Relaxed surfaces of Ti2ZnO (Cmcm)

Miller indices refer to the conventional cell with roughly a = 3.0 Å, b = 16.4 Å, c = 4.2 Å. A slab's termination, or an adsorbate's site, needn't be the most stable one. Unless it was free, the lattice is the bulk crystal's, which may come from another functional.

A (150) slab with OH added as an adsorbate (1 H, 33 O, 64 Ti and 32 Zn atoms), relaxed in RPBE with the first 64 atoms held:
130
Lattice="8.3079 0 0 0 22.5863 0 0 0 22.3223" pbc="T T F"
Zn 1.038 4.16 6.103
Zn 5.192 4.16 6.103
Zn 1.038 15.453 6.103
Zn 5.192 15.453 6.103
O 1.038 9.578 6.19
O 5.192 9.578 6.19
O 1.038 20.871 6.19
O 5.192 20.871 6.19
O 3.115 0.497 6.27
O 7.269 0.497 6.27
O 3.115 11.79 6.27
O 7.269 11.79 6.27
Ti 1.038 0.364 6.583
Ti 5.192 0.364 6.583
Ti 3.115 2.498 6.623
Ti 7.269 2.498 6.623
Ti 1.038 11.657 6.583
Ti 5.192 11.657 6.583
Ti 3.115 13.791 6.623
Ti 7.269 13.791 6.623
Zn 3.115 5.473 6.846
Zn 7.269 5.473 6.846
Ti 1.038 7.596 6.761
Ti 5.192 7.596 6.761
Ti 3.115 9.717 6.782
Ti 7.269 9.717 6.782
Zn 3.115 16.766 6.846
Zn 7.269 16.766 6.846
Ti 1.038 18.89 6.761
Ti 5.192 18.89 6.761
Ti 3.115 21.01 6.782
Ti 7.269 21.01 6.782
Zn 1.038 2.412 8.42
Zn 5.192 2.412 8.42
Zn 1.038 13.705 8.42
Zn 5.192 13.705 8.42
Ti 3.115 0.436 8.572
Ti 7.269 0.436 8.572
Ti 3.115 11.729 8.572
Ti 7.269 11.729 8.572
Ti 3.115 7.533 8.654
Ti 7.269 7.533 8.654
Ti 3.115 18.827 8.654
Ti 7.269 18.827 8.654
Ti 1.038 5.354 8.753
Ti 5.192 5.354 8.753
Ti 1.038 9.598 8.752
Ti 5.192 9.598 8.752
Ti 1.038 16.647 8.753
Ti 5.192 16.647 8.753
Ti 1.038 20.891 8.752
Ti 5.192 20.891 8.752
O 1.038 7.472 8.946
O 5.192 7.472 8.946
O 3.115 9.647 8.941
O 7.269 9.647 8.941
O 1.038 18.766 8.946
O 5.192 18.766 8.946
O 3.115 20.94 8.941
O 7.269 20.94 8.941
Zn 3.115 3.504 9.272
Zn 7.269 3.504 9.272
Zn 3.115 14.797 9.272
Zn 7.269 14.797 9.272
Zn 5.173 0.424 10.544
Zn 5.208 11.708 10.549
Zn 1.035 0.389 10.563
Zn 1.04 11.691 10.551
O 1.029 5.555 10.883
O 5.196 5.555 10.883
O 3.116 7.732 10.898
O 7.269 7.715 10.879
O 1.048 16.85 10.912
O 5.195 16.857 10.882
O 7.269 19.025 10.88
Ti 3.112 5.626 11.003
Ti 7.295 16.904 11.011
O 3.117 18.99 10.951
Ti 7.266 5.57 11.113
Ti 3.131 9.847 11.064
Ti 7.266 9.849 11.067
Ti 3.112 16.816 11.087
Ti 3.131 21.136 11.074
Ti 7.213 21.149 11.053
Ti 1.039 7.666 11.172
Ti 5.192 7.666 11.172
Ti 1.003 14.764 11.227
Ti 5.262 14.766 11.226
Ti 1.031 18.94 11.179
Ti 5.199 18.967 11.166
Ti 1.077 3.476 11.255
Ti 5.139 3.477 11.255
Zn 3.1 1.499 11.435
Zn 7.26 1.516 11.37
Zn 3.123 12.802 11.367
Zn 7.288 12.798 11.429
Zn 1.008 21.118 12.872
Ti 7.269 7.642 13.044
Zn 1.052 9.739 12.964
Zn 5.199 9.732 12.982
Ti 5.29 16.807 13.015
Zn 5.143 21.008 12.996
Ti 1.111 5.496 13.057
Ti 5.107 5.494 13.056
Ti 3.114 7.538 13.095
Ti 3.131 14.856 13.133
Ti 7.225 18.879 13.054
Ti 0.975 1.423 13.206
Ti 5.22 1.413 13.2
Ti 7.259 3.562 13.182
Ti 1.062 12.748 13.197
Ti 5.207 12.725 13.192
Ti 2.96 18.959 13.169
Ti 3.106 3.559 13.313
Ti 7.33 14.929 13.284
Ti 1.036 16.95 13.25
O 3.251 16.892 13.33
O 5.198 3.411 13.549
O 7.263 5.66 13.498
O 5.218 14.716 13.508
O 1.085 14.777 13.544
O 1.012 3.418 13.554
Zn 3.125 11.055 13.69
Zn 7.29 11.058 13.714
Zn 7.236 22.282 13.737
Zn 3.094 22.397 13.72
O 3.109 5.583 13.857
O 7.24 16.968 13.852
O 1.73 18.306 14.716
H 1.158 18.959 15.153

A (150) slab with OH added as an adsorbate (1 H, 33 O, 64 Ti and 32 Zn atoms), relaxed in RPBE with the first 64 atoms held:
130
Lattice="8.3079 0 0 0 22.5863 0 0 0 22.3223" pbc="T T F"
Zn 1.038 4.16 6.103
Zn 5.192 4.16 6.103
Zn 1.038 15.453 6.103
Zn 5.192 15.453 6.103
O 1.038 9.578 6.19
O 5.192 9.578 6.19
O 1.038 20.871 6.19
O 5.192 20.871 6.19
O 3.115 0.497 6.27
O 7.269 0.497 6.27
O 3.115 11.79 6.27
O 7.269 11.79 6.27
Ti 1.038 0.364 6.583
Ti 5.192 0.364 6.583
Ti 3.115 2.498 6.623
Ti 7.269 2.498 6.623
Ti 1.038 11.657 6.583
Ti 5.192 11.657 6.583
Ti 3.115 13.791 6.623
Ti 7.269 13.791 6.623
Zn 3.115 5.473 6.846
Zn 7.269 5.473 6.846
Ti 1.038 7.596 6.761
Ti 5.192 7.596 6.761
Ti 3.115 9.717 6.782
Ti 7.269 9.717 6.782
Zn 3.115 16.766 6.846
Zn 7.269 16.766 6.846
Ti 1.038 18.89 6.761
Ti 5.192 18.89 6.761
Ti 3.115 21.01 6.782
Ti 7.269 21.01 6.782
Zn 1.038 2.412 8.42
Zn 5.192 2.412 8.42
Zn 1.038 13.705 8.42
Zn 5.192 13.705 8.42
Ti 3.115 0.436 8.572
Ti 7.269 0.436 8.572
Ti 3.115 11.729 8.572
Ti 7.269 11.729 8.572
Ti 3.115 7.533 8.654
Ti 7.269 7.533 8.654
Ti 3.115 18.827 8.654
Ti 7.269 18.827 8.654
Ti 1.038 5.354 8.753
Ti 5.192 5.354 8.753
Ti 1.038 9.598 8.752
Ti 5.192 9.598 8.752
Ti 1.038 16.647 8.753
Ti 5.192 16.647 8.753
Ti 1.038 20.891 8.752
Ti 5.192 20.891 8.752
O 1.038 7.472 8.946
O 5.192 7.472 8.946
O 3.115 9.647 8.941
O 7.269 9.647 8.941
O 1.038 18.766 8.946
O 5.192 18.766 8.946
O 3.115 20.94 8.941
O 7.269 20.94 8.941
Zn 3.115 3.504 9.272
Zn 7.269 3.504 9.272
Zn 3.115 14.797 9.272
Zn 7.269 14.797 9.272
Zn 1.047 0.407 10.545
Zn 5.183 0.409 10.544
Zn 1.033 11.69 10.542
Zn 5.198 11.69 10.542
O 1.033 5.558 10.881
O 5.198 5.558 10.88
O 3.116 7.734 10.896
O 7.269 7.713 10.877
O 1.041 16.843 10.884
O 5.189 16.843 10.884
O 3.116 18.987 10.949
O 7.27 19.032 10.878
Ti 3.115 5.629 11
Ti 7.269 16.914 11.009
Ti 7.269 5.571 11.108
Ti 3.115 9.849 11.066
Ti 7.27 9.843 11.07
Ti 3.116 16.84 11.088
Ti 3.116 21.127 11.086
Ti 7.268 21.151 11.062
Ti 1.079 3.485 11.248
Ti 5.151 3.485 11.248
Ti 1.04 7.665 11.17
Ti 5.191 7.665 11.17
Ti 0.993 14.747 11.234
Ti 5.238 14.747 11.234
Ti 1.028 18.96 11.182
Ti 5.203 18.96 11.181
Zn 3.115 1.518 11.407
Zn 7.269 1.519 11.359
Zn 3.116 12.783 11.365
Zn 7.27 12.764 11.423
Zn 1.042 21.08 12.941
Zn 5.188 21.079 12.944
Ti 7.269 7.641 13.043
Zn 1.036 9.714 12.98
Zn 5.195 9.714 12.98
Ti 0.98 16.748 13.017
Ti 5.251 16.749 13.018
Ti 1.116 5.5 13.056
Ti 5.114 5.499 13.056
Ti 3.116 7.541 13.095
Ti 7.269 18.833 13.065
Ti 0.98 1.432 13.182
Ti 5.251 1.431 13.182
Ti 7.269 3.567 13.175
Ti 1.064 12.677 13.189
Ti 5.167 12.676 13.189
Ti 3.116 14.799 13.166
Ti 3.114 18.956 13.243
Ti 3.115 3.561 13.304
Ti 7.27 14.81 13.287
O 3.116 16.876 13.369
O 1.023 3.423 13.543
O 5.208 3.423 13.543
O 7.269 5.664 13.501
O 1.054 14.68 13.537
O 5.178 14.68 13.537
Zn 3.116 11.001 13.719
Zn 7.27 11.051 13.729
Zn 3.115 22.475 13.669
O 7.27 16.875 13.761
Zn 7.269 22.315 13.758
O 3.115 5.586 13.853
O 3.105 19.272 15.063
H 3.081 20.095 15.573

A (150) slab with OH added as an adsorbate (1 H, 33 O, 64 Ti and 32 Zn atoms), relaxed in RPBE with the first 64 atoms held:
130
Lattice="8.3079 0 0 0 22.5863 0 0 0 22.3223" pbc="T T F"
Zn 1.038 4.16 6.103
Zn 5.192 4.16 6.103
Zn 1.038 15.453 6.103
Zn 5.192 15.453 6.103
O 1.038 9.578 6.19
O 5.192 9.578 6.19
O 1.038 20.871 6.19
O 5.192 20.871 6.19
O 3.115 0.497 6.27
O 7.269 0.497 6.27
O 3.115 11.79 6.27
O 7.269 11.79 6.27
Ti 1.038 0.364 6.583
Ti 5.192 0.364 6.583
Ti 3.115 2.498 6.623
Ti 7.269 2.498 6.623
Ti 1.038 11.657 6.583
Ti 5.192 11.657 6.583
Ti 3.115 13.791 6.623
Ti 7.269 13.791 6.623
Zn 3.115 5.473 6.846
Zn 7.269 5.473 6.846
Ti 1.038 7.596 6.761
Ti 5.192 7.596 6.761
Ti 3.115 9.717 6.782
Ti 7.269 9.717 6.782
Zn 3.115 16.766 6.846
Zn 7.269 16.766 6.846
Ti 1.038 18.89 6.761
Ti 5.192 18.89 6.761
Ti 3.115 21.01 6.782
Ti 7.269 21.01 6.782
Zn 1.038 2.412 8.42
Zn 5.192 2.412 8.42
Zn 1.038 13.705 8.42
Zn 5.192 13.705 8.42
Ti 3.115 0.436 8.572
Ti 7.269 0.436 8.572
Ti 3.115 11.729 8.572
Ti 7.269 11.729 8.572
Ti 3.115 7.533 8.654
Ti 7.269 7.533 8.654
Ti 3.115 18.827 8.654
Ti 7.269 18.827 8.654
Ti 1.038 5.354 8.753
Ti 5.192 5.354 8.753
Ti 1.038 9.598 8.752
Ti 5.192 9.598 8.752
Ti 1.038 16.647 8.753
Ti 5.192 16.647 8.753
Ti 1.038 20.891 8.752
Ti 5.192 20.891 8.752
O 1.038 7.472 8.946
O 5.192 7.472 8.946
O 3.115 9.647 8.941
O 7.269 9.647 8.941
O 1.038 18.766 8.946
O 5.192 18.766 8.946
O 3.115 20.94 8.941
O 7.269 20.94 8.941
Zn 3.115 3.504 9.272
Zn 7.269 3.504 9.272
Zn 3.115 14.797 9.272
Zn 7.269 14.797 9.272
Zn 1.038 0.402 10.538
Zn 5.192 0.397 10.546
Zn 5.192 11.742 10.521
Zn 1.038 11.682 10.552
O 1.038 5.532 10.911
O 5.192 5.568 10.89
O 3.125 7.722 10.914
O 7.26 7.722 10.914
O 1.038 16.848 10.884
O 5.192 16.847 10.881
O 3.116 19.018 10.88
O 7.269 19.018 10.88
Ti 3.118 5.584 11.084
Ti 7.267 5.584 11.084
Ti 1.038 7.648 11.11
Ti 3.189 9.849 11.067
Ti 7.196 9.849 11.067
Ti 3.115 16.891 11.065
Ti 7.27 16.891 11.065
Ti 3.115 21.137 11.066
Ti 7.27 21.137 11.066
Ti 1.038 3.43 11.203
Ti 5.192 3.482 11.241
Ti 5.192 7.666 11.199
Ti 1.038 18.958 11.17
Ti 5.192 18.959 11.169
Ti 1.038 14.767 11.252
Ti 5.192 14.768 11.251
Zn 3.119 1.492 11.388
Zn 7.266 1.492 11.388
Zn 3.111 12.795 11.4
Zn 7.274 12.795 11.4
Zn 1.038 9.888 12.786
Ti 5.192 5.547 13.037
Ti 1.038 16.785 13.046
Ti 5.192 16.781 13.04
Zn 1.038 21.023 12.971
Zn 5.192 21.02 12.975
Ti 1.038 5.546 13.096
Ti 2.89 7.651 13.114
Ti 7.495 7.651 13.114
Zn 5.192 9.641 13.059
Ti 3.118 18.898 13.063
Ti 7.267 18.898 13.063
Ti 1.038 1.422 13.185
Ti 5.192 1.422 13.189
Ti 3.103 3.556 13.196
Ti 7.282 3.556 13.196
Ti 1.038 12.724 13.201
Ti 5.192 12.695 13.194
Ti 3.116 14.843 13.239
Ti 7.269 14.843 13.239
O 1.038 3.44 13.538
O 5.192 3.418 13.531
O 5.192 14.702 13.549
O 3.172 5.595 13.582
O 7.213 5.595 13.582
O 1.038 14.718 13.56
O 3.117 16.92 13.64
O 7.268 16.92 13.64
Zn 3.127 11.044 13.721
Zn 7.258 11.044 13.721
Zn 3.116 22.339 13.705
Zn 7.269 22.339 13.705
O 1.038 7.238 14.405
H 1.038 7.115 15.373

A (150) slab with OH added as an adsorbate (1 H, 33 O, 64 Ti and 32 Zn atoms), relaxed in RPBE with the first 64 atoms held:
130
Lattice="8.3079 0 0 0 22.5863 0 0 0 22.3223" pbc="T T F"
Zn 1.038 4.16 6.103
Zn 5.192 4.16 6.103
Zn 1.038 15.453 6.103
Zn 5.192 15.453 6.103
O 1.038 9.578 6.19
O 5.192 9.578 6.19
O 1.038 20.871 6.19
O 5.192 20.871 6.19
O 3.115 0.497 6.27
O 7.269 0.497 6.27
O 3.115 11.79 6.27
O 7.269 11.79 6.27
Ti 1.038 0.364 6.583
Ti 5.192 0.364 6.583
Ti 3.115 2.498 6.623
Ti 7.269 2.498 6.623
Ti 1.038 11.657 6.583
Ti 5.192 11.657 6.583
Ti 3.115 13.791 6.623
Ti 7.269 13.791 6.623
Zn 3.115 5.473 6.846
Zn 7.269 5.473 6.846
Ti 1.038 7.596 6.761
Ti 5.192 7.596 6.761
Ti 3.115 9.717 6.782
Ti 7.269 9.717 6.782
Zn 3.115 16.766 6.846
Zn 7.269 16.766 6.846
Ti 1.038 18.89 6.761
Ti 5.192 18.89 6.761
Ti 3.115 21.01 6.782
Ti 7.269 21.01 6.782
Zn 1.038 2.412 8.42
Zn 5.192 2.412 8.42
Zn 1.038 13.705 8.42
Zn 5.192 13.705 8.42
Ti 3.115 0.436 8.572
Ti 7.269 0.436 8.572
Ti 3.115 11.729 8.572
Ti 7.269 11.729 8.572
Ti 3.115 7.533 8.654
Ti 7.269 7.533 8.654
Ti 3.115 18.827 8.654
Ti 7.269 18.827 8.654
Ti 1.038 5.354 8.753
Ti 5.192 5.354 8.753
Ti 1.038 9.598 8.752
Ti 5.192 9.598 8.752
Ti 1.038 16.647 8.753
Ti 5.192 16.647 8.753
Ti 1.038 20.891 8.752
Ti 5.192 20.891 8.752
O 1.038 7.472 8.946
O 5.192 7.472 8.946
O 3.115 9.647 8.941
O 7.269 9.647 8.941
O 1.038 18.766 8.946
O 5.192 18.766 8.946
O 3.115 20.94 8.941
O 7.269 20.94 8.941
Zn 3.115 3.504 9.272
Zn 7.269 3.504 9.272
Zn 3.115 14.797 9.272
Zn 7.269 14.797 9.272
Zn 1.038 0.408 10.544
Zn 5.193 0.41 10.543
Zn 1.033 11.688 10.542
Zn 5.198 11.688 10.542
O 1.045 5.558 10.881
O 5.186 5.558 10.881
O 3.115 7.715 10.877
O 7.269 7.732 10.895
O 1.041 16.841 10.883
O 5.19 16.842 10.883
O 7.269 19.027 10.874
Ti 7.269 5.627 11.001
Ti 7.269 16.91 11.014
O 3.115 18.99 10.951
Ti 3.115 5.572 11.11
Ti 3.115 9.846 11.07
Ti 7.269 9.845 11.067
Ti 3.116 16.843 11.089
Ti 3.116 21.131 11.084
Ti 7.268 21.144 11.061
Ti 0.994 3.485 11.249
Ti 5.237 3.485 11.249
Ti 1.037 7.664 11.169
Ti 5.193 7.664 11.169
Ti 0.995 14.745 11.233
Ti 5.236 14.745 11.234
Ti 1.028 18.96 11.182
Ti 5.203 18.96 11.181
Zn 3.115 1.53 11.365
Zn 7.27 1.501 11.411
Zn 3.115 12.777 11.368
Zn 7.269 12.768 11.417
Zn 1.021 21.08 12.941
Zn 5.21 21.078 12.945
Ti 3.115 7.639 13.043
Zn 1.023 9.712 12.98
Zn 5.208 9.712 12.98
Ti 0.988 16.746 13.014
Ti 5.242 16.747 13.014
Ti 0.966 5.502 13.056
Ti 5.265 5.502 13.056
Ti 7.269 7.546 13.093
Ti 7.269 18.838 13.061
Ti 1.04 1.436 13.184
Ti 5.191 1.435 13.183
Ti 3.115 3.556 13.185
Ti 1.068 12.674 13.187
Ti 5.162 12.675 13.188
Ti 3.115 14.795 13.171
Ti 3.112 18.954 13.244
Ti 7.269 3.574 13.296
Ti 7.269 14.81 13.28
O 3.116 16.874 13.375
O 1.049 3.427 13.545
O 5.181 3.426 13.545
O 3.115 5.659 13.505
O 1.05 14.679 13.537
O 5.181 14.679 13.537
Zn 3.115 10.994 13.732
Zn 7.269 11.056 13.717
O 7.269 16.878 13.739
Zn 3.116 22.411 13.664
O 7.269 5.596 13.848
Zn 7.268 22.384 13.754
O 3.091 19.271 15.063
H 3.066 20.085 15.585

A (150) slab with OH added as an adsorbate (1 H, 33 O, 64 Ti and 32 Zn atoms), relaxed in RPBE with the first 64 atoms held:
130
Lattice="8.3079 0 0 0 22.5863 0 0 0 22.3223" pbc="T T F"
Zn 1.038 4.16 6.103
Zn 5.192 4.16 6.103
Zn 1.038 15.453 6.103
Zn 5.192 15.453 6.103
O 1.038 9.578 6.19
O 5.192 9.578 6.19
O 1.038 20.871 6.19
O 5.192 20.871 6.19
O 3.115 0.497 6.27
O 7.269 0.497 6.27
O 3.115 11.79 6.27
O 7.269 11.79 6.27
Ti 1.038 0.364 6.583
Ti 5.192 0.364 6.583
Ti 3.115 2.498 6.623
Ti 7.269 2.498 6.623
Ti 1.038 11.657 6.583
Ti 5.192 11.657 6.583
Ti 3.115 13.791 6.623
Ti 7.269 13.791 6.623
Zn 3.115 5.473 6.846
Zn 7.269 5.473 6.846
Ti 1.038 7.596 6.761
Ti 5.192 7.596 6.761
Ti 3.115 9.717 6.782
Ti 7.269 9.717 6.782
Zn 3.115 16.766 6.846
Zn 7.269 16.766 6.846
Ti 1.038 18.89 6.761
Ti 5.192 18.89 6.761
Ti 3.115 21.01 6.782
Ti 7.269 21.01 6.782
Zn 1.038 2.412 8.42
Zn 5.192 2.412 8.42
Zn 1.038 13.705 8.42
Zn 5.192 13.705 8.42
Ti 3.115 0.436 8.572
Ti 7.269 0.436 8.572
Ti 3.115 11.729 8.572
Ti 7.269 11.729 8.572
Ti 3.115 7.533 8.654
Ti 7.269 7.533 8.654
Ti 3.115 18.827 8.654
Ti 7.269 18.827 8.654
Ti 1.038 5.354 8.753
Ti 5.192 5.354 8.753
Ti 1.038 9.598 8.752
Ti 5.192 9.598 8.752
Ti 1.038 16.647 8.753
Ti 5.192 16.647 8.753
Ti 1.038 20.891 8.752
Ti 5.192 20.891 8.752
O 1.038 7.472 8.946
O 5.192 7.472 8.946
O 3.115 9.647 8.941
O 7.269 9.647 8.941
O 1.038 18.766 8.946
O 5.192 18.766 8.946
O 3.115 20.94 8.941
O 7.269 20.94 8.941
Zn 3.115 3.504 9.272
Zn 7.269 3.504 9.272
Zn 3.115 14.797 9.272
Zn 7.269 14.797 9.272
Zn 5.193 0.449 10.522
Zn 1.034 11.698 10.539
Zn 5.196 11.695 10.546
Zn 1.03 0.388 10.553
O 1.044 5.553 10.884
O 5.186 5.553 10.881
O 3.116 7.713 10.878
O 7.269 7.731 10.896
O 1.039 16.825 10.906
O 5.188 16.86 10.896
O 3.131 19.002 10.922
O 7.266 19.022 10.919
Ti 7.27 5.625 11.002
Ti 7.269 16.91 11.024
Ti 3.115 5.569 11.112
Ti 3.115 9.847 11.067
Ti 7.269 9.845 11.066
Ti 3.116 16.847 11.111
Ti 1.039 18.935 11.114
Ti 3.179 21.14 11.071
Ti 7.187 21.141 11.066
Ti 1.037 7.663 11.171
Ti 5.193 7.664 11.17
Ti 1.002 14.728 11.208
Ti 5.234 14.78 11.247
Ti 5.201 18.954 11.207
Ti 0.995 3.475 11.253
Ti 5.234 3.477 11.253
Zn 3.107 1.51 11.378
Zn 7.27 1.498 11.424
Zn 3.119 12.793 11.374
Zn 7.266 12.785 11.41
Zn 1.015 21.175 12.795
Ti 3.117 7.635 13.043
Zn 1.026 9.725 12.975
Zn 5.206 9.722 12.978
Ti 0.963 5.495 13.059
Ti 5.267 5.491 13.053
Ti 7.266 7.537 13.095
Ti 0.973 16.837 13.117
Ti 5.245 16.846 13.061
Ti 2.879 18.95 13.11
Ti 7.462 18.888 13.143
Zn 5.194 20.936 13.063
Ti 1.063 1.43 13.199
Ti 5.159 1.402 13.193
Ti 3.116 3.555 13.187
Ti 1.06 12.71 13.186
Ti 5.172 12.716 13.191
Ti 3.1 14.852 13.159
Ti 7.267 3.562 13.305
Ti 7.278 14.865 13.256
O 5.18 3.406 13.545
O 3.117 5.655 13.504
O 1.041 14.726 13.534
O 5.175 14.709 13.529
O 3.169 16.907 13.48
O 1.051 3.421 13.554
Zn 3.118 11.021 13.712
Zn 7.27 11.067 13.702
Zn 3.118 22.31 13.721
Zn 7.249 22.37 13.72
O 7.193 16.851 13.808
O 7.267 5.584 13.854
O 1.061 18.528 14.413
H 1.037 18.383 15.378

A (150) slab (32 O, 64 Ti and 32 Zn atoms), relaxed in RPBE with the first 64 atoms held:
128
Lattice="8.3079 0 0 0 22.5863 0 0 0 22.3223" pbc="T T F"
Zn 1.038 4.16 6.103
Zn 5.192 4.16 6.103
Zn 1.038 15.453 6.103
Zn 5.192 15.453 6.103
O 1.038 9.578 6.19
O 5.192 9.578 6.19
O 1.038 20.871 6.19
O 5.192 20.871 6.19
O 3.115 0.497 6.27
O 7.269 0.497 6.27
O 3.115 11.79 6.27
O 7.269 11.79 6.27
Ti 1.038 0.364 6.583
Ti 5.192 0.364 6.583
Ti 3.115 2.498 6.623
Ti 7.269 2.498 6.623
Ti 1.038 11.657 6.583
Ti 5.192 11.657 6.583
Ti 3.115 13.791 6.623
Ti 7.269 13.791 6.623
Zn 3.115 5.473 6.846
Zn 7.269 5.473 6.846
Ti 1.038 7.596 6.761
Ti 5.192 7.596 6.761
Ti 3.115 9.717 6.782
Ti 7.269 9.717 6.782
Zn 3.115 16.766 6.846
Zn 7.269 16.766 6.846
Ti 1.038 18.89 6.761
Ti 5.192 18.89 6.761
Ti 3.115 21.01 6.782
Ti 7.269 21.01 6.782
Zn 1.038 2.412 8.42
Zn 5.192 2.412 8.42
Zn 1.038 13.705 8.42
Zn 5.192 13.705 8.42
Ti 3.115 0.436 8.572
Ti 7.269 0.436 8.572
Ti 3.115 11.729 8.572
Ti 7.269 11.729 8.572
Ti 3.115 7.533 8.654
Ti 7.269 7.533 8.654
Ti 3.115 18.827 8.654
Ti 7.269 18.827 8.654
Ti 1.038 5.354 8.753
Ti 5.192 5.354 8.753
Ti 1.038 9.598 8.752
Ti 5.192 9.598 8.752
Ti 1.038 16.647 8.753
Ti 5.192 16.647 8.753
Ti 1.038 20.891 8.752
Ti 5.192 20.891 8.752
O 1.038 7.472 8.946
O 5.192 7.472 8.946
O 3.115 9.647 8.941
O 7.269 9.647 8.941
O 1.038 18.766 8.946
O 5.192 18.766 8.946
O 3.115 20.94 8.941
O 7.269 20.94 8.941
Zn 3.115 3.504 9.272
Zn 7.269 3.504 9.272
Zn 3.115 14.797 9.272
Zn 7.269 14.797 9.272
Zn 1.032 0.402 10.551
Zn 5.198 0.403 10.55
Zn 1.033 11.694 10.552
Zn 5.198 11.694 10.552
O 1.044 5.548 10.883
O 5.187 5.548 10.883
O 3.115 7.712 10.878
O 7.269 7.727 10.896
O 1.045 16.842 10.881
O 5.186 16.842 10.881
O 3.115 19.006 10.878
O 7.269 19.021 10.896
Ti 7.269 5.622 11.003
Ti 7.269 16.915 11.003
Ti 3.115 5.567 11.113
Ti 3.115 9.845 11.069
Ti 7.269 9.841 11.068
Ti 3.115 16.861 11.114
Ti 3.116 21.138 11.07
Ti 7.269 21.134 11.069
Ti 1.038 7.659 11.171
Ti 5.193 7.659 11.171
Ti 1.037 18.952 11.171
Ti 5.194 18.952 11.171
Ti 0.995 3.47 11.253
Ti 5.236 3.47 11.253
Ti 0.995 14.764 11.254
Ti 5.236 14.764 11.254
Zn 3.115 1.502 11.378
Zn 7.269 1.49 11.431
Zn 3.115 12.795 11.38
Zn 7.269 12.784 11.43
Ti 3.115 7.628 13.044
Zn 1.021 9.717 12.979
Zn 5.21 9.717 12.979
Ti 3.115 18.92 13.044
Zn 1.02 21.011 12.98
Zn 5.21 21.011 12.981
Ti 0.964 5.484 13.056
Ti 5.267 5.484 13.056
Ti 7.269 7.529 13.095
Ti 0.963 16.78 13.056
Ti 5.268 16.78 13.056
Ti 7.269 18.825 13.096
Ti 1.075 1.404 13.199
Ti 5.156 1.404 13.199
Ti 3.115 3.546 13.188
Ti 1.074 12.699 13.199
Ti 5.157 12.699 13.199
Ti 3.115 14.842 13.19
Ti 7.269 3.555 13.308
Ti 7.269 14.851 13.308
O 1.05 3.402 13.549
O 5.181 3.402 13.549
O 3.115 5.647 13.504
O 3.115 16.942 13.509
O 1.05 14.697 13.55
O 5.181 14.697 13.55
Zn 3.115 10.997 13.728
Zn 7.269 11.069 13.712
Zn 3.115 22.289 13.728
Zn 7.269 22.366 13.714
O 7.269 5.576 13.851
O 7.269 16.872 13.853

A (150) slab with S added as an adsorbate (32 O, 1 S, 64 Ti and 32 Zn atoms), relaxed in r2SCAN with the first 64 atoms held:
129
Lattice="8.1839 0 0 0 22.2306 0 0 0 22.1811" pbc="T T F"
Zn 1.023 9.528 6.143
Zn 5.115 9.528 6.143
Zn 1.023 20.644 6.143
Zn 5.115 20.644 6.143
O 1.023 3.768 6.279
O 5.115 3.768 6.279
O 3.069 5.929 6.25
O 7.161 5.929 6.25
O 1.023 14.884 6.279
O 5.115 14.884 6.279
O 3.069 17.044 6.25
O 7.161 17.044 6.25
Ti 1.023 5.832 6.565
Ti 5.115 5.832 6.565
Ti 3.069 7.91 6.624
Ti 7.161 7.91 6.624
Ti 1.023 16.947 6.565
Ti 5.115 16.947 6.565
Ti 3.069 19.025 6.624
Ti 7.161 19.025 6.624
Ti 1.023 1.766 6.755
Ti 5.115 1.766 6.755
Ti 3.069 3.9 6.771
Ti 7.161 3.9 6.771
Ti 1.023 12.882 6.755
Ti 5.115 12.882 6.755
Ti 3.069 15.016 6.771
Ti 7.161 15.016 6.771
Zn 3.069 10.749 6.862
Zn 7.161 10.749 6.862
Zn 3.069 21.864 6.862
Zn 7.161 21.864 6.862
Zn 1.023 7.801 8.388
Zn 5.115 7.801 8.388
Zn 1.023 18.917 8.388
Zn 5.115 18.917 8.388
Ti 3.069 5.849 8.528
Ti 7.161 5.849 8.528
Ti 3.069 16.964 8.528
Ti 7.161 16.964 8.528
Ti 3.069 1.662 8.609
Ti 7.161 1.662 8.609
Ti 1.023 3.706 8.612
Ti 5.115 3.706 8.612
Ti 3.069 12.777 8.609
Ti 7.161 12.777 8.609
Ti 1.023 14.821 8.612
Ti 5.115 14.821 8.612
Ti 1.023 10.635 8.737
Ti 5.115 10.635 8.737
Ti 1.023 21.75 8.737
Ti 5.115 21.75 8.737
O 1.023 1.617 8.913
O 5.115 1.617 8.913
O 3.069 3.771 8.874
O 7.161 3.771 8.874
O 1.023 12.732 8.913
O 5.115 12.732 8.913
O 3.069 14.887 8.874
O 7.161 14.887 8.874
Zn 3.069 8.837 9.245
Zn 7.161 8.837 9.245
Zn 3.069 19.952 9.245
Zn 7.161 19.952 9.245
Zn 1.022 5.768 10.437
Zn 5.116 5.768 10.437
Zn 1.017 16.881 10.477
Zn 5.121 16.881 10.477
O 3.069 1.873 10.766
O 7.161 1.871 10.765
O 1.025 10.831 10.808
O 5.113 10.831 10.808
O 3.069 12.986 10.783
O 7.161 12.971 10.759
O 1.026 21.951 10.801
O 5.112 21.951 10.801
Ti 3.069 3.975 10.941
Ti 7.161 3.971 10.942
Ti 7.161 15.061 10.926
Ti 3.069 15.096 10.951
Ti 1.023 1.83 11.07
Ti 5.115 1.83 11.07
Ti 3.069 10.881 11.054
Ti 7.161 10.884 11.056
Ti 1.023 12.932 11.061
Ti 5.115 12.932 11.061
Ti 1.014 19.869 11.148
Ti 5.124 19.869 11.148
Ti 3.069 22.015 11.064
Ti 7.161 22.015 11.06
Ti 1.021 8.76 11.155
Ti 5.117 8.76 11.155
Zn 3.069 17.961 11.243
Zn 3.069 6.809 11.287
Zn 7.161 6.805 11.297
Zn 7.161 17.92 11.319
Zn 1.017 3.861 12.817
Zn 5.121 3.861 12.817
Zn 0.942 14.95 12.796
Zn 5.196 14.95 12.796
Ti 3.069 1.743 12.921
Ti 7.161 1.729 12.922
Ti 1.021 10.716 12.908
Ti 5.117 10.716 12.908
Ti 7.161 12.833 12.916
Ti 1.029 21.825 12.893
Ti 5.109 21.825 12.893
Ti 3.069 12.886 12.95
Ti 1.039 6.702 13.058
Ti 5.099 6.702 13.058
Ti 3.069 8.786 13.104
Ti 7.161 8.778 13.116
Ti 7.161 19.88 13.102
Ti 1.168 17.791 13.17
Ti 4.97 17.791 13.17
Ti 3.069 19.893 13.19
O 1.025 8.687 13.431
O 5.113 8.687 13.431
O 7.161 10.838 13.409
O 3.069 10.872 13.37
O 0.981 19.815 13.393
O 5.157 19.815 13.393
O 7.161 21.948 13.376
O 3.069 21.964 13.386
Zn 3.069 5.062 13.541
Zn 7.161 5.099 13.531
Zn 7.161 16.317 13.457
Zn 3.069 15.789 13.588
S 3.069 17.909 14.716
